Relaxed point defects in Be2Sn2AsP3 (C2)

Each is one defect in a periodic cell, named by the atoms that it adds and removes. Nearby atoms may have rearranged, and its site needn't be the most stable one. Unless it was free, the lattice is the bulk crystal's, which may come from another functional.

One interstitial As atom (As7Be12P18Sn12, charge -1), loosely relaxed in r2SCAN:
49
Lattice="-3.7053 8.189 -4.8905 3.7053 8.189 4.8905 4.8292 0 -9.7912" pbc="T T T"
Be 1.709 8.293 -12.763
P 2.503 4.29 -11.411
P 2.429 9.647 -11.233
As 4.818 12.071 -9.787
Sn 3.274 3.126 -9.366
Sn 2.958 8.285 -9.191
Sn 2.984 13.775 -9.163
P 1.058 6.86 -8.312
Be 5.6 5.551 -7.88
Be 5.481 10.961 -7.932
Be -0.648 8.162 -7.786
P 3.64 9.906 -7.388
P 3.785 4.593 -7.329
P 3.597 15.396 -7.334
Be 1.798 5.411 -6.866
Be 1.801 10.948 -6.815
P 6.294 6.927 -6.38
P 0.129 9.606 -6.355
Sn 4.219 8.145 -5.691
Sn 4.225 2.849 -5.519
Sn 4.257 13.752 -5.524
As 2.328 6.489 -4.945
As 2.446 11.978 -4.895
As 2.433 1.075 -4.752
Sn 0.587 2.835 -4.265
Sn 0.565 8.304 -4.236
Sn 0.585 13.668 -4.172
P 4.759 4.184 -3.418
P -1.411 7.005 -3.379
P 4.006 8.917 -3.394
P -1.353 12.301 -3.397
Be 3.06 5.497 -2.996
Be 2.929 10.828 -3.014
As 5.513 10.43 -2.724
P 1.209 4.484 -2.455
P 1.082 9.919 -2.362
P 1.211 15.317 -2.381
Be -0.617 5.602 -1.937
Be 5.453 8.129 -1.821
Be -0.723 10.944 -1.82
P 3.844 12.217 -1.579
P 3.788 6.804 -1.365
Sn 1.926 2.84 -0.652
Sn 1.877 8.299 -0.602
Sn 1.952 13.738 -0.543
As 0.063 1.157 -0.036
As 0.027 6.601 0.013
P 2.36 9.647 1.478
Be 3.125 8.257 2.98

One interstitial As atom (As7Be12P18Sn12, charge -3), loosely relaxed in r2SCAN:
49
Lattice="-3.7053 8.189 -4.8905 3.7053 8.189 4.8905 4.8292 0 -9.7912" pbc="T T T"
Be 1.716 8.149 -12.794
P 2.542 4.128 -11.272
P 2.467 9.592 -11.303
As 4.755 1.155 -9.719
Sn 3.32 8.374 -9.274
Sn 2.9 13.702 -9.238
Sn 2.954 2.854 -9.112
As -0.374 6.42 -8.569
P 1.031 12.22 -8.344
Be 5.463 5.444 -7.883
Be 5.546 10.962 -7.91
P 1.657 7.292 -7.81
Be -1.236 8.392 -7.795
P 3.757 9.942 -7.371
P 3.576 15.247 -7.388
P 3.616 4.435 -7.272
Be 1.798 10.669 -7.054
P 0.535 8.937 -6.774
Be 1.919 5.534 -6.597
P 6.037 6.894 -6.375
Sn 4.058 13.354 -5.772
Sn 4.195 2.72 -5.52
Sn 4.175 8.297 -5.471
As 2.177 11.626 -5.147
As 2.233 1.158 -4.916
As 2.464 6.494 -4.664
Sn 0.368 3.01 -4.441
Sn 0.579 8.245 -4.3
Sn 0.668 13.709 -4.185
P -1.362 6.87 -3.407
P 4.72 9.637 -3.396
Be 2.996 10.963 -3.149
Be 3.041 5.342 -2.849
P 1.201 4.297 -2.392
P 1.207 9.877 -2.429
P 0.805 15.548 -2.223
P 3.616 12.85 -2.063
Be -0.578 5.443 -1.923
Be 5.452 8.152 -1.903
Be -0.662 10.962 -1.925
P 3.8 6.79 -1.445
Sn 1.763 13.861 -0.657
Sn 2.07 2.638 -0.615
Sn 1.941 8.226 -0.593
As 0.099 6.469 -0.049
As 0.004 12.034 -0.008
P 2.329 4.177 1.484
P 2.32 9.619 1.492
Be 2.757 8.329 3.166

One interstitial As atom (As7Be12P18Sn12, charge +2, atomic moments summing to 0.6 μB), loosely relaxed in r2SCAN:
49
Lattice="-3.7053 8.189 -4.8905 3.7053 8.189 4.8905 4.8292 0 -9.7912" pbc="T T T"
Be 2.653 8.302 -12.382
P 2.735 9.803 -10.927
As 4.794 6.534 -9.779
Sn 2.872 13.6 -9.3
Sn 2.809 2.96 -9.232
Sn 3.014 8.219 -8.988
P 1.003 6.885 -8.311
Be 5.428 5.452 -7.91
Be -0.686 8.204 -7.879
Be 5.437 10.922 -7.878
As 4.292 0.681 -7.75
P 3.59 4.431 -7.356
P 3.622 9.898 -7.253
P 3.158 15.142 -7.348
Be 1.755 5.478 -6.791
Be 1.754 10.934 -6.783
P 6.118 12.434 -6.458
P 6.151 6.844 -6.411
P 0.072 9.58 -6.365
P 0.054 4.169 -6.344
Sn 4.168 2.779 -5.533
Sn 4.291 8.269 -5.472
Sn 4.214 13.754 -5.507
As 2.336 1.06 -4.872
As 2.476 6.524 -4.912
As 2.373 12.041 -4.897
Sn 0.515 2.81 -4.268
Sn 0.717 8.295 -4.316
Sn 0.518 13.741 -4.285
P -1.112 6.808 -3.45
P 4.687 4.087 -3.431
P 4.697 9.646 -3.418
Be 3.017 5.44 -2.997
Be 3.039 10.991 -2.998
P 1.236 9.908 -2.47
P 1.181 15.347 -2.462
P 1.202 4.374 -2.424
Be -0.6 5.428 -1.865
Be -0.495 11.039 -1.931
Be 5.225 8.229 -1.836
P 3.622 6.857 -1.454
Sn 1.902 2.805 -0.602
Sn 1.757 8.288 -0.621
Sn 1.842 13.77 -0.637
As -0.211 1.248 -0.287
As 0.032 12.027 0.027
P 2.318 4.143 1.484
P 2.293 9.602 1.457
Be 3 8.102 2.862

One interstitial As atom (As7Be12P18Sn12, charge -2, atomic moments summing to 0.5 μB), loosely relaxed in r2SCAN:
49
Lattice="-3.7053 8.189 -4.8905 3.7053 8.189 4.8905 4.8292 0 -9.7912" pbc="T T T"
Be 1.72 8.158 -12.809
P 2.54 4.13 -11.268
P 2.457 9.594 -11.306
As 4.776 1.138 -9.747
Sn 3.26 8.389 -9.269
Sn 2.896 13.704 -9.254
Sn 2.962 2.835 -9.129
As -0.174 6.369 -8.568
P 1.03 12.233 -8.332
Be 5.434 5.461 -7.891
Be -1.194 8.316 -7.891
Be 5.544 10.951 -7.907
P 1.677 7.323 -7.706
P 3.742 9.944 -7.358
P 3.567 15.285 -7.427
P 3.618 4.419 -7.287
Be 1.775 10.707 -7
P -0.036 4.598 -6.879
P 0.467 8.994 -6.72
Be 1.946 5.505 -6.551
P 6.039 6.894 -6.385
Sn 4.067 13.395 -5.848
Sn 4.201 2.732 -5.514
Sn 4.186 8.292 -5.47
As 2.187 11.733 -5.094
As 2.238 1.163 -4.936
As 2.484 6.49 -4.635
Sn 0.383 3.003 -4.428
Sn 0.583 8.218 -4.282
Sn 0.546 13.7 -4.177
P -1.376 6.866 -3.42
P 4.718 9.634 -3.406
Be 3.005 10.971 -3.123
Be 3.044 5.346 -2.825
P 1.198 9.891 -2.453
P 1.186 4.318 -2.393
P 0.834 15.459 -2.299
Be -0.595 5.457 -1.924
Be 5.444 8.168 -1.913
Be -0.67 10.958 -1.925
P 3.795 6.806 -1.42
Sn 1.78 13.824 -0.661
Sn 2.048 2.655 -0.638
Sn 1.912 8.25 -0.606
As 0.065 6.499 -0.046
As -0.001 12.025 -0.009
P 2.267 4.15 1.483
P 2.331 9.611 1.476
Be 2.802 8.289 3.126

One interstitial Sn atom (As6Be12P18Sn13, charge +4), loosely relaxed in r2SCAN:
49
Lattice="-3.7053 8.189 -4.8905 3.7053 8.189 4.8905 4.8292 0 -9.7912" pbc="T T T"
Be 1.772 8.231 -12.8
P 2.447 9.571 -11.269
As 4.798 6.496 -9.82
As 4.794 11.968 -9.808
Sn 3.779 3.314 -9.541
Sn 2.988 8.25 -9.194
Sn 2.959 13.712 -9.213
P 1.038 6.854 -8.369
P 1.072 12.296 -8.329
Be 5.524 5.52 -7.902
Be -0.645 8.224 -7.914
Be 5.485 10.891 -7.948
P 3.549 15.422 -7.47
P 3.653 9.852 -7.38
P 3.709 4.496 -7.252
Be 1.751 5.508 -6.788
Be 1.851 10.915 -6.84
P 6.177 12.445 -6.595
P 6.217 6.881 -6.379
P 0.183 9.559 -6.42
Sn 4.246 13.874 -5.673
Sn 4.212 8.202 -5.6
Sn 4.255 2.755 -5.5
As 2.409 1.05 -4.918
As 2.395 6.471 -4.886
As 2.413 11.996 -4.889
Sn 0.558 8.212 -4.336
Sn 0.579 2.721 -4.212
Sn 0.566 13.752 -4.229
Sn 4.856 11.709 -3.583
P -1.382 6.892 -3.491
P -1.336 12.297 -3.454
P 4.391 9.293 -3.331
Be 3.084 5.422 -3.008
Be 2.707 10.759 -2.828
P 1.219 4.391 -2.463
P 1.212 15.376 -2.453
P 0.99 9.706 -2.377
Be -0.622 5.538 -2.011
Be 5.415 8.159 -1.857
Be -0.744 10.936 -1.886
P 3.743 6.785 -1.46
P 3.624 12.248 -1.373
Sn 2.02 2.779 -0.689
Sn 1.838 8.178 -0.589
Sn 1.705 13.771 -0.626
As 0.111 1.054 -0.066
P 2.322 9.558 1.448
Be 3.041 8.225 2.969

One interstitial Sn atom (As6Be12P18Sn13, charge +2), loosely relaxed in r2SCAN:
49
Lattice="-3.7053 8.189 -4.8905 3.7053 8.189 4.8905 4.8292 0 -9.7912" pbc="T T T"
Be 1.892 8.086 -12.837
P 2.517 9.604 -11.194
As 4.805 6.528 -9.799
Sn 2.887 3.029 -9.502
Sn 3.005 13.696 -9.234
Sn 2.98 8.223 -9.131
P 1.06 6.836 -8.283
Be 5.435 10.906 -7.966
P 1.128 12.491 -8.047
Be 5.457 5.427 -7.917
Be -0.631 8.146 -7.832
Sn 3.621 1.383 -7.348
P 3.623 4.388 -7.344
P 3.623 9.875 -7.343
P 3.621 15.2 -7.342
Be 1.789 5.427 -6.77
Be 1.811 10.905 -6.722
P 6.117 12.494 -6.644
P 0.085 4.109 -6.356
P 6.186 6.836 -6.404
P 0.097 9.589 -6.373
Sn 4.267 8.223 -5.556
Sn 4.24 13.695 -5.452
Sn 4.359 3.024 -5.19
As 2.441 6.528 -4.889
As 2.427 1.13 -4.781
As 2.42 11.971 -4.832
Sn 0.621 8.275 -4.299
Sn 0.52 2.822 -4.249
Sn 0.556 13.695 -4.236
P -1.278 6.845 -3.497
P 4.73 9.606 -3.495
Be 3.025 5.504 -2.962
Be 3.046 10.901 -2.945
P 1.209 4.427 -2.448
P 1.209 9.859 -2.448
P 1.208 15.326 -2.448
Be -0.629 10.9 -1.951
Be -0.607 5.504 -1.936
Be 5.357 8.081 -1.841
P 3.694 6.843 -1.399
Sn 1.86 13.696 -0.66
Sn 1.897 2.823 -0.647
Sn 1.796 8.275 -0.598
As -0.011 1.132 -0.117
As -0.004 11.972 -0.064
P 2.331 4.109 1.46
P 2.319 9.588 1.476
Be 3.047 8.146 2.935

One interstitial Sn atom (As6Be12P18Sn13, charge +1, atomic moments summing to 0.5 μB), loosely relaxed in r2SCAN:
49
Lattice="-3.7053 8.189 -4.8905 3.7053 8.189 4.8905 4.8292 0 -9.7912" pbc="T T T"
Be 1.87 8.091 -12.849
P 2.539 9.55 -11.241
As 4.819 6.514 -9.788
Sn 2.805 3.055 -9.551
Sn 3.005 13.703 -9.21
Sn 2.986 8.218 -9.143
P 1.068 6.824 -8.286
Be 5.433 10.918 -7.981
P 1.127 12.538 -7.978
Be 5.448 5.406 -7.901
Be -0.626 8.141 -7.835
Sn 3.613 1.48 -7.351
P 3.625 4.366 -7.338
P 3.626 9.873 -7.343
P 3.623 15.247 -7.343
Be 1.799 5.406 -6.782
Be 1.816 10.917 -6.71
P 6.123 12.549 -6.727
P 0.092 4.093 -6.361
P 6.181 6.826 -6.4
P 0.096 9.599 -6.383
Sn 4.265 8.22 -5.538
Sn 4.247 13.7 -5.479
Sn 4.431 3.047 -5.146
As 2.428 6.517 -4.898
As 2.448 1.132 -4.78
As 2.443 11.955 -4.811
Sn 0.609 8.278 -4.31
Sn 0.54 2.814 -4.245
Sn 0.558 13.675 -4.233
P -1.293 6.857 -3.498
P 4.694 9.539 -3.431
Be 3.016 5.521 -2.957
Be 3.048 10.877 -2.929
P 1.209 4.437 -2.449
P 1.206 9.855 -2.446
P 1.21 15.321 -2.449
Be -0.636 10.877 -1.962
Be -0.595 5.527 -1.943
Be 5.372 8.08 -1.834
P 3.709 6.846 -1.395
Sn 1.876 2.813 -0.651
Sn 1.861 13.681 -0.66
Sn 1.809 8.274 -0.588
As -0.031 1.132 -0.119
As -0.024 11.958 -0.086
P 2.325 4.091 1.466
P 2.321 9.597 1.485
Be 3.045 8.141 2.936

P in place of one Be atom (As6Be11P19Sn12, charge +3), relaxed in r2SCAN:
48
Lattice="-3.7053 8.189 -4.8905 3.7053 8.189 4.8905 4.8292 0 -9.7912" pbc="T T T"
P 1.756 8.199 -12.807
P 2.498 4.108 -11.261
P 2.489 9.602 -11.214
As 4.806 11.943 -9.788
Sn 2.966 13.673 -9.246
Sn 2.914 2.848 -9.114
Sn 3 8.189 -9.102
P 1.04 6.864 -8.294
Be 5.472 5.456 -7.897
Be -0.653 8.196 -7.883
Be 5.465 10.886 -7.879
P 3.623 4.447 -7.333
P 3.613 9.879 -7.349
P 3.619 15.294 -7.337
Be 1.76 5.467 -6.775
Be 1.786 10.929 -6.805
P 0.071 4.131 -6.352
P 6.169 6.86 -6.377
P 0.07 9.616 -6.388
Sn 4.184 2.841 -5.498
Sn 4.249 8.266 -5.515
Sn 4.313 13.678 -5.449
As 2.404 1.092 -4.873
As 2.392 6.547 -4.891
As 2.416 12.009 -4.91
Sn 0.553 2.805 -4.266
Sn 0.61 8.336 -4.302
Sn 0.577 13.728 -4.296
P -1.351 6.851 -3.457
P 4.758 4.148 -3.416
P 4.745 9.596 -3.428
Be 3.046 5.479 -2.998
Be 3.056 10.937 -3.003
P 1.18 4.453 -2.467
P 1.213 15.332 -2.466
P 1.232 9.88 -2.436
Be -0.595 10.918 -1.966
Be 5.477 8.263 -1.89
Be -0.66 5.458 -1.826
P 3.819 6.865 -1.49
Sn 1.795 13.66 -0.707
Sn 1.924 2.884 -0.638
Sn 1.896 8.261 -0.615
As -0.024 1.159 -0.074
As 0.038 6.548 0.003
P 2.355 4.153 1.472
P 2.354 9.592 1.497
Be 3.055 8.099 2.948

P in place of one Be atom (As6Be11P19Sn12, charge +1), loosely relaxed in r2SCAN:
48
Lattice="-3.7053 8.189 -4.8905 3.7053 8.189 4.8905 4.8292 0 -9.7912" pbc="T T T"
P 1.842 8.189 -12.667
P 2.51 4.105 -11.236
P 2.35 9.843 -11.125
As 4.786 6.587 -9.836
Sn 2.953 8.309 -9.167
Sn 3.033 13.707 -9.211
Sn 2.958 2.802 -9.095
P 1.044 6.886 -8.309
Be 5.448 5.475 -7.942
Be -0.657 8.199 -7.9
Be 5.474 10.903 -7.873
P 3.614 4.47 -7.34
P 3.619 9.886 -7.334
P 3.592 15.331 -7.316
Be 1.762 5.455 -6.817
Be 1.784 10.938 -6.782
P 6.189 6.834 -6.398
P 0.084 9.581 -6.373
Sn 4.254 8.215 -5.547
Sn 4.303 13.693 -5.469
Sn 4.177 3.008 -5.373
As 2.44 1.141 -4.88
As 2.392 6.52 -4.893
As 2.414 12.01 -4.894
Sn 0.568 2.809 -4.268
Sn 0.543 8.214 -4.298
Sn 0.569 13.744 -4.304
P -1.335 6.629 -3.629
P 4.742 9.546 -3.469
P 4.779 4.269 -3.297
Be 3.035 10.837 -3.045
Be 3.041 5.544 -2.946
P 1.144 9.86 -2.469
P 1.23 15.302 -2.465
P 1.211 4.433 -2.438
Be -0.638 5.43 -1.911
Be 5.476 8.271 -1.886
Be -0.658 10.952 -1.927
P 3.862 12.178 -1.581
P 3.77 6.942 -1.456
Sn 1.929 13.548 -0.803
Sn 1.913 2.822 -0.626
Sn 1.824 8.306 -0.597
As 0.005 1.087 0.004
As 0.021 11.949 -0.02
P 2.339 4.166 1.447
P 2.361 9.602 1.517
Be 3.082 8.089 2.975

P in place of one Be atom (As6Be11P19Sn12, charge +2, atomic moments summing to 0.5 μB), loosely relaxed in r2SCAN:
48
Lattice="-3.7053 8.189 -4.8905 3.7053 8.189 4.8905 4.8292 0 -9.7912" pbc="T T T"
P 1.789 8.182 -12.746
P 2.501 4.109 -11.246
P 2.439 9.735 -11.159
Sn 2.979 13.682 -9.234
Sn 2.93 2.826 -9.109
Sn 2.975 8.247 -9.135
P 1.041 6.871 -8.302
Be 5.461 5.464 -7.92
Be -0.655 8.197 -7.892
Be 5.469 10.898 -7.876
P 3.621 4.455 -7.336
P 3.618 9.881 -7.341
P 3.585 15.299 -7.342
Be 1.764 5.462 -6.792
Be 1.786 10.932 -6.794
P 6.179 6.847 -6.391
P 0.078 9.598 -6.382
Sn 4.261 8.244 -5.53
Sn 4.304 13.688 -5.467
Sn 4.19 2.912 -5.441
As 2.42 1.113 -4.879
As 2.396 6.54 -4.89
As 2.415 12.007 -4.9
Sn 0.557 2.805 -4.269
Sn 0.578 8.283 -4.299
Sn 0.574 13.739 -4.298
P -1.323 6.738 -3.54
P 4.758 4.199 -3.362
P 4.742 9.572 -3.447
Be 3.043 5.51 -2.972
Be 3.049 10.891 -3.018
P 1.197 4.439 -2.453
P 1.221 15.322 -2.463
P 1.194 9.873 -2.449
Be -0.647 5.44 -1.864
Be 5.469 8.262 -1.889
Be -0.614 10.945 -1.943
P 3.789 6.901 -1.472
P 3.818 12.256 -1.517
Sn 1.866 13.616 -0.746
Sn 1.918 2.851 -0.628
Sn 1.86 8.282 -0.604
As -0.017 1.124 -0.04
As -0.002 6.565 -0.018
As 0.002 11.96 -0.004
P 2.351 4.161 1.461
P 2.355 9.597 1.505
Be 3.066 8.097 2.958

As in place of one Be atom (As7Be11P18Sn12, charge +3), loosely relaxed in r2SCAN:
48
Lattice="-3.7053 8.189 -4.8905 3.7053 8.189 4.8905 4.8292 0 -9.7912" pbc="T T T"
As 1.75 8.21 -12.811
P 2.486 4.123 -11.264
P 2.528 9.674 -11.137
As 4.819 11.956 -9.781
Sn 2.955 13.66 -9.246
Sn 2.904 2.862 -9.12
Sn 3.001 8.193 -9.084
P 1.036 6.862 -8.295
Be 5.47 5.456 -7.898
Be -0.653 8.194 -7.884
Be 5.466 10.889 -7.876
P 3.625 4.445 -7.333
P 3.619 9.881 -7.336
P 3.521 15.247 -7.312
Be 1.765 5.465 -6.779
Be 1.785 10.924 -6.799
P 0.082 4.121 -6.363
P 6.175 6.855 -6.378
P 0.072 9.609 -6.387
Sn 4.178 2.85 -5.484
Sn 4.262 8.264 -5.515
Sn 4.294 13.672 -5.444
As 2.404 1.088 -4.874
As 2.414 6.545 -4.899
As 2.406 11.997 -4.9
Sn 0.556 2.804 -4.271
Sn 0.636 8.332 -4.308
Sn 0.574 13.725 -4.295
P -1.265 6.798 -3.476
P 4.748 4.146 -3.405
P 4.746 9.595 -3.429
Be 3.047 5.487 -3.001
Be 3.057 10.927 -3.002
P 1.19 4.454 -2.476
P 1.217 15.328 -2.467
P 1.232 9.88 -2.436
Be -0.578 10.94 -1.957
Be 5.446 8.263 -1.879
Be -0.647 5.441 -1.823
P 3.8 6.867 -1.483
Sn 1.817 13.657 -0.713
Sn 1.931 2.891 -0.649
Sn 1.879 8.26 -0.615
As -0.055 1.205 -0.159
As 0.028 6.547 0.005
P 2.351 4.151 1.47
P 2.35 9.594 1.488
Be 3.053 8.093 2.924

Be in place of one P atom (As6Be13P17Sn12, charge +1), loosely relaxed in r2SCAN:
48
Lattice="-3.7053 8.189 -4.8905 3.7053 8.189 4.8905 4.8292 0 -9.7912" pbc="T T T"
Be 1.749 8.23 -12.778
P 2.479 9.595 -11.249
As 4.772 1.165 -9.738
As 4.732 6.42 -9.678
Sn 2.95 8.274 -9.159
Sn 2.916 2.979 -9.113
Sn 2.995 13.683 -9.111
P 1.014 6.852 -8.389
P 1.085 12.286 -8.269
Be 5.822 5.602 -7.916
Be -0.664 8.241 -7.928
Be 5.456 10.889 -7.935
Be 3.649 4.535 -7.405
P 3.618 9.859 -7.346
P 3.621 15.337 -7.339
Be 1.78 10.894 -6.765
Be 1.437 5.595 -6.744
P 0.075 9.565 -6.361
P 6.149 12.277 -6.436
P 6.24 6.868 -6.288
Sn 4.321 3.011 -5.607
Sn 4.25 13.677 -5.572
Sn 4.284 8.272 -5.53
As 2.483 1.176 -4.955
As 2.489 6.445 -4.984
As 2.419 11.972 -4.872
Sn 0.58 2.776 -4.263
Sn 0.566 8.197 -4.308
Sn 0.608 13.722 -4.277
P -1.353 6.848 -3.419
P 4.761 9.588 -3.442
P -1.306 12.269 -3.432
Be 3.08 5.407 -3.006
Be 3.043 10.864 -2.995
P 1.205 4.4 -2.447
P 1.206 9.769 -2.44
P 1.21 15.353 -2.449
Be -0.672 5.397 -1.886
Be 5.494 8.233 -1.906
Be -0.629 10.865 -1.9
P 3.766 6.847 -1.467
P 3.722 12.271 -1.462
Sn 1.836 2.778 -0.633
Sn 1.842 8.185 -0.577
Sn 1.809 13.726 -0.614
As -0.008 11.977 -0.028
P 2.339 9.562 1.466
Be 3.086 8.242 3.031

Be in place of one P atom (As6Be13P17Sn12, charge +3), relaxed in r2SCAN:
48
Lattice="-3.7053 8.189 -4.8905 3.7053 8.189 4.8905 4.8292 0 -9.7912" pbc="T T T"
Be 1.665 7.867 -13.012
P 2.476 4.127 -11.262
Sn 0.849 10.64 -10.245
As 4.729 6.617 -9.786
As 4.822 11.985 -9.736
As 4.904 1.267 -9.61
Sn 2.806 2.804 -9.173
Sn 2.854 8.38 -9.171
Sn 2.946 13.67 -9.145
P 1.076 6.803 -8.295
P 1.054 12.255 -8.307
Be 5.308 3.028 -8.026
Be 5.454 5.533 -7.859
Be -0.632 8.116 -7.86
Be 5.491 10.87 -7.869
P 3.64 9.883 -7.309
P 3.581 15.292 -7.31
P 3.733 4.242 -7.242
Be 1.771 5.436 -6.716
Be 1.814 10.923 -6.747
P 0.149 9.52 -6.364
P 0.087 4.09 -6.335
P 6.217 6.87 -6.308
Sn 4.243 8.224 -5.524
Sn 4.262 13.695 -5.494
As 2.431 6.509 -4.861
As 2.441 1.031 -4.848
As 2.403 11.992 -4.843
Sn 0.611 2.785 -4.25
Sn 0.584 8.222 -4.255
Sn 0.661 13.812 -4.262
P -1.328 6.815 -3.387
P 4.711 9.535 -3.399
Be 3.056 5.42 -2.993
Be 3.049 10.905 -2.967
P 1.212 4.425 -2.433
P 1.223 9.806 -2.411
P 1.21 15.334 -2.356
Be 5.473 8.184 -1.855
Be -0.327 11.163 -1.947
Be -0.638 5.436 -1.829
P 3.761 6.836 -1.463
Sn 2.001 2.806 -0.732
Sn 1.855 8.231 -0.554
Sn 1.871 13.673 -0.596
P 2.359 4.114 1.449
P 2.382 9.583 1.509
Be 3.073 8.185 3.023

Be in place of one P atom (As6Be13P17Sn12, charge -3), loosely relaxed in r2SCAN:
48
Lattice="-3.7053 8.189 -4.8905 3.7053 8.189 4.8905 4.8292 0 -9.7912" pbc="T T T"
Be 1.707 8.207 -12.811
Be 2.563 9.635 -11.433
P 2.474 4.178 -11.263
As 4.788 1.083 -9.819
As 4.83 6.554 -9.733
Sn 2.925 8.422 -9.433
Sn 2.989 2.849 -9.165
Sn 2.922 13.667 -9.129
P 1.072 6.905 -8.31
Be 5.453 5.411 -7.872
Be -0.68 8.182 -7.914
Be 5.443 10.935 -7.883
P 3.615 9.852 -7.37
P 3.615 15.332 -7.361
P 3.588 4.419 -7.303
Be 1.761 5.48 -6.811
Be 1.775 10.937 -6.809
P 0.085 4.129 -6.373
P 0.054 9.599 -6.365
P 6.177 6.824 -6.347
Sn 4.469 2.658 -5.626
Sn 4.262 8.279 -5.555
Sn 4.255 13.773 -5.489
As 2.424 1.108 -4.907
As 2.391 6.575 -4.899
As 2.405 12.035 -4.9
Sn 0.58 2.789 -4.28
Sn 0.544 8.3 -4.252
Sn 0.501 13.728 -4.285
P 4.671 4.101 -3.46
P -1.386 6.963 -3.366
P 4.788 9.602 -3.45
P -1.362 12.228 -3.339
Be 3.039 5.471 -2.996
Be 3.101 10.924 -3.027
P 1.281 9.909 -2.462
P 1.183 4.426 -2.432
P 1.193 15.325 -2.427
Be -0.638 5.514 -1.862
Be 5.488 8.205 -1.896
Be -0.519 10.924 -1.883
P 3.786 6.903 -1.518
Sn 1.833 2.797 -0.591
Sn 1.836 8.255 -0.636
Sn 1.89 13.743 -0.562
As 0.012 12.023 -0.002
P 2.325 9.598 1.461
Be 3.039 8.18 2.976

Be in place of one P atom (As6Be13P17Sn12, charge +2, atomic moments summing to 0.6 μB), loosely relaxed in r2SCAN:
48
Lattice="-3.7053 8.189 -4.8905 3.7053 8.189 4.8905 4.8292 0 -9.7912" pbc="T T T"
Be 1.663 7.881 -13.019
P 2.473 4.132 -11.273
Sn 0.94 10.62 -10.346
As 4.751 6.595 -9.768
As 4.824 11.985 -9.738
As 4.883 1.267 -9.608
Sn 2.815 2.841 -9.167
Sn 2.855 8.368 -9.197
Sn 2.942 13.662 -9.144
P 1.065 6.805 -8.273
P 1.058 12.219 -8.348
Be 5.432 5.527 -7.875
Be -0.626 8.127 -7.872
Be 5.491 10.865 -7.87
Be 5.268 3.025 -7.836
P 3.642 4.348 -7.295
P 3.653 9.857 -7.305
P 3.586 15.287 -7.31
Be 1.819 10.909 -6.767
Be 1.762 5.44 -6.734
P 0.136 9.53 -6.361
P 0.086 4.09 -6.331
P 6.21 6.859 -6.312
Sn 4.25 8.231 -5.513
Sn 4.259 13.695 -5.475
As 2.494 1.047 -4.867
As 2.429 6.512 -4.86
As 2.393 11.988 -4.853
Sn 0.642 2.774 -4.258
Sn 0.586 8.231 -4.253
Sn 0.639 13.796 -4.249
P -1.331 6.823 -3.386
P 4.728 9.544 -3.397
P -1.361 12.287 -3.424
Be 3.071 5.406 -2.997
Be 3.05 10.906 -2.97
P 1.218 4.416 -2.433
P 1.221 9.81 -2.406
P 1.208 15.342 -2.359
Be -0.342 11.155 -1.947
Be -0.629 5.438 -1.831
Be 5.488 8.191 -1.845
P 3.773 6.835 -1.459
Sn 1.977 2.8 -0.702
Sn 1.848 8.223 -0.557
Sn 1.87 13.673 -0.593
P 2.398 9.582 1.499
Be 3.063 8.186 3.034

Be in place of one As atom (As5Be13P18Sn12, charge +1), loosely relaxed in r2SCAN:
48
Lattice="-3.7053 8.189 -4.8905 3.7053 8.189 4.8905 4.8292 0 -9.7912" pbc="T T T"
Be 1.848 8.026 -12.46
P 2.527 4.156 -11.213
P 2.495 9.623 -11.208
As 4.821 6.59 -9.745
Sn 3.115 2.482 -9.334
Sn 2.999 13.714 -9.151
Sn 2.972 8.305 -9.091
P 1.029 6.893 -8.295
Be 5.374 5.333 -7.932
Be -0.64 8.284 -7.844
Be 5.482 10.991 -7.848
P 3.565 4.253 -7.489
P 3.662 9.935 -7.301
P 3.617 15.371 -7.349
Be 1.782 5.423 -6.839
Be 1.807 10.993 -6.768
P 0.044 4.167 -6.355
P 6.034 6.729 -6.375
P 0.163 9.648 -6.344
Sn 4.256 2.847 -5.527
Sn 4.217 8.276 -5.495
Sn 4.309 13.74 -5.487
As 2.421 1.136 -4.868
As 2.413 6.527 -4.922
As 2.413 12.097 -4.844
Sn 0.603 8.286 -4.274
Sn 0.632 2.909 -4.247
Sn 0.491 13.756 -4.216
P 4.768 4.167 -3.425
P -1.327 6.895 -3.406
P 4.748 9.598 -3.434
Be 3.085 5.522 -2.998
Be 3.059 10.949 -2.991
P 1.272 4.506 -2.417
P 1.22 9.901 -2.426
P 1.148 15.539 -2.226
Be -0.602 5.486 -1.863
Be 5.476 8.236 -1.875
Be -0.635 10.927 -1.907
P 3.793 6.911 -1.417
Be -0.084 1.256 -1.135
Sn 1.81 2.71 -0.701
Sn 1.854 8.284 -0.592
Sn 1.833 13.738 -0.562
As 0.007 12.003 0.003
P 2.29 4.07 1.433
P 2.408 9.686 1.609
Be 2.787 7.783 2.573

Be in place of one As atom (As5Be13P18Sn12, charge +3), loosely relaxed in r2SCAN:
48
Lattice="-3.7053 8.189 -4.8905 3.7053 8.189 4.8905 4.8292 0 -9.7912" pbc="T T T"
Be 1.855 8.04 -12.447
P 2.516 4.164 -11.241
P 2.509 9.625 -11.206
As 4.815 6.591 -9.739
Sn 3.152 2.68 -9.295
Sn 2.977 8.313 -9.087
Sn 3.016 13.687 -9.115
P 1.048 6.898 -8.28
Be 5.42 5.413 -7.901
Be -0.656 8.255 -7.87
Be 5.431 10.975 -7.827
P 3.609 4.324 -7.419
P 3.594 9.924 -7.257
P 3.632 15.345 -7.329
Be 1.759 5.466 -6.796
Be 1.73 10.991 -6.734
P 0.049 4.18 -6.357
P 6.07 6.778 -6.296
P 0.051 9.604 -6.322
Sn 4.268 2.832 -5.506
Sn 4.216 8.274 -5.475
Sn 4.298 13.749 -5.458
As 2.426 1.123 -4.871
As 2.406 6.512 -4.879
As 2.424 12.068 -4.842
Sn 0.624 2.884 -4.277
Sn 0.591 8.28 -4.254
Sn 0.527 13.745 -4.264
P 4.758 4.154 -3.41
P -1.339 6.905 -3.414
P 4.846 9.574 -3.441
Be 3.105 5.505 -2.974
Be 3.13 10.961 -2.991
P 1.216 4.481 -2.414
P 1.269 9.913 -2.445
P 1.156 15.485 -2.289
Be -0.635 5.522 -1.868
Be 5.517 8.236 -1.867
Be -0.609 10.93 -1.903
Be -0.047 1.149 -1.429
P 3.793 6.911 -1.445
Sn 1.759 2.786 -0.631
Sn 1.841 8.262 -0.632
Sn 1.816 13.73 -0.552
As 0.009 11.982 0.011
P 2.296 4.095 1.465
P 2.367 9.669 1.594
Be 2.758 7.691 2.402
